Relaxed structures from a DFT study of N on O's site next to Zn on Sn's site in SnO2 (P42/mnm)

They can include metastable forms, forms that only their symmetry keeps from distorting, and reference structures, such as a clean host or a free molecule. Many lattices were held, and may come from another functional. Learned potentials proposed many of the starting structures, and made any amorphous part.

A supercell with the defect (1 N, 79 O, 39 Sn and 1 Zn atoms, charge +3), relaxed in r2SCAN:
120
Lattice="9.5191 -4.7596 -6.4013 -4.7596 -9.5191 6.4013 -9.5191 4.7596 -6.4013" pbc="T T T"
O 1.013 -0.901 -11.144
O -1.452 -1.422 -9.656
O -3.231 1.4 -9.673
O 1.509 -3.299 -9.583
Sn 0.146 -0.164 -9.516
O -3.861 -5.704 -7.984
O -0.917 -3.827 -8.002
O 3.911 -3.824 -7.986
Sn -2.359 -2.368 -8.004
Sn 2.444 -2.415 -7.969
O -3.806 -0.927 -8.017
O -5.627 0.909 -7.999
O 0.984 -0.974 -7.909
N -4.871 -8.252 -6.546
O -3.61 -8.062 -6.53
O -1.532 -6.252 -6.411
O 3.276 -6.216 -6.403
Sn 0.005 -4.753 -6.402
Sn 4.774 -4.808 -6.395
Sn -4.752 -4.695 -6.403
O 1.51 -3.36 -6.397
O -3.285 -3.283 -6.394
O 6.295 -3.338 -6.377
O -6.195 -1.46 -6.402
O -1.446 -1.442 -6.398
Sn -4.716 -0.037 -6.398
O -3.263 1.419 -6.4
O -8.136 1.591 -6.394
O -0.998 -8.605 -4.846
O 3.784 -8.614 -4.786
Sn 7.069 -7.199 -4.809
Sn 2.359 -7.136 -4.802
Sn -7.32 -6.966 -4.812
O -3.86 -5.719 -4.836
O 0.861 -5.722 -4.804
O 5.646 -5.74 -4.794
O -5.707 -3.838 -4.8
O -0.917 -3.83 -4.8
O 3.905 -3.823 -4.81
Sn -7.15 -2.36 -4.804
Sn -2.347 -2.359 -4.786
Sn 2.429 -2.406 -4.821
O 0.967 -0.963 -4.843
O -8.572 -0.877 -4.815
O -3.805 -0.927 -4.782
O -5.634 0.913 -4.8
Sn -7.033 2.38 -4.76
Sn -2.333 -7.07 -4.737
O -3.387 -8.041 -3.26
O -6.185 -6.293 -3.27
O -10.973 -1.385 -3.273
O -1.416 -10.967 -3.162
Sn -0.03 -9.468 -3.218
Sn 4.73 -9.514 -3.193
O 6.218 -8.084 -3.175
O 1.417 -8.036 -3.197
O -1.473 -6.169 -3.159
O 3.282 -6.21 -3.204
Sn -4.777 -4.757 -3.219
Sn 4.766 -4.795 -3.21
Sn -9.568 -4.688 -3.187
Sn 0.026 -4.729 -3.193
O -8.102 -3.27 -3.208
O -3.295 -3.324 -3.224
O 1.523 -3.333 -3.22
O -6.233 -1.445 -3.199
Sn 0.139 -0.102 -3.221
Sn -9.485 0.042 -3.213
Sn -4.747 -0.031 -3.19
O -1.447 -1.407 -3.138
O -3.244 1.41 -3.134
Sn -11.836 -2.287 -1.707
O 1.033 -0.955 -1.659
Sn 2.243 -11.774 -1.576
O 0.858 -10.349 -1.574
O -5.647 -8.64 -1.648
O -1.008 -8.55 -1.641
O 3.808 -8.597 -1.599
Sn -7.125 -7.18 -1.621
Sn -2.449 -7.107 -1.601
Sn 2.369 -7.121 -1.599
O -8.587 -5.695 -1.643
O -3.904 -5.695 -1.62
O 0.941 -5.645 -1.591
O -5.738 -3.864 -1.629
O -10.503 -3.83 -1.562
O -0.896 -3.789 -1.592
Sn -7.158 -2.376 -1.604
Sn -2.44 -2.426 -1.593
Sn 2.489 -2.395 -1.644
O -3.868 -0.969 -1.599
O -8.649 -0.95 -1.602
O -1.415 -10.972 0.006
O 3.262 -10.924 0.023
Sn -4.771 -9.51 0.024
Sn -0.106 -9.394 -0.01
O -3.344 -8.048 -0.012
O 1.411 -8.011 -0.004
O -6.227 -6.264 -0.002
O -10.924 -6.242 -0.001
O -1.495 -6.189 -0.019
Sn -9.482 -4.787 -0.007
Sn -4.833 -4.77 -0.005
Sn -0.013 -4.776 -0.003
O -3.359 -3.379 -0.006
O -8.079 -3.312 -0.003
O -1.643 -1.438 0.009
Zn 0.204 -1.4 0.003
O 0.841 -10.316 1.58
O -0.99 -8.532 1.614
Sn -7.129 -7.171 1.624
Sn -2.435 -7.095 1.568
O -8.594 -5.694 1.627
O -3.899 -5.687 1.608
O -0.896 -3.787 1.586
O -5.645 -8.616 1.675
O -1.404 -10.974 3.163
O -3.303 -8.046 3.199
O -6.219 -6.251 3.257
O -5.368 -8.36 5.085
